Relaxed surfaces of CuCo4S8 (F-43m)

Miller indices refer to the conventional cell with roughly a = 9.4 Å. A slab's termination, or an adsorbate's site, needn't be the most stable one. Unless it was free, the lattice is the bulk crystal's, which may come from another functional.

A (100) slab (12 Co, 3 Cu and 24 S atoms), relaxed in r2SCAN:
39
Lattice="6.624 0 0 0 6.624 0 0 0 26.0664" pbc="T T F"
S 1.89 0 7.142
S 4.734 0 7.142
S 1.866 3.312 7.231
S 4.758 3.312 7.231
Co 3.312 1.634 7.485
Co 3.312 4.99 7.485
Cu 0 0 8.307
Co 1.723 3.312 9.504
Co 4.901 3.312 9.504
S 0 1.82 9.601
S 3.312 1.78 9.561
S 0 4.804 9.601
S 3.312 4.844 9.561
S 1.507 3.312 11.733
S 5.117 3.312 11.733
Co 0 1.622 11.872
Co 0 5.002 11.872
S 1.511 0 11.98
S 5.113 0 11.98
Cu 3.312 3.312 13.033
S 0 1.511 14.086
S 0 5.113 14.086
Co 1.622 0 14.195
Co 5.002 0 14.195
S 3.312 1.507 14.334
S 3.312 5.117 14.334
S 1.82 0 16.465
S 4.804 0 16.465
S 1.78 3.312 16.506
S 4.844 3.312 16.506
Co 3.312 1.723 16.562
Co 3.312 4.901 16.562
Cu 0 0 17.76
Co 1.634 3.312 18.581
Co 4.99 3.312 18.581
S 3.312 1.866 18.835
S 3.312 4.758 18.835
S 0 1.89 18.924
S 0 4.734 18.924
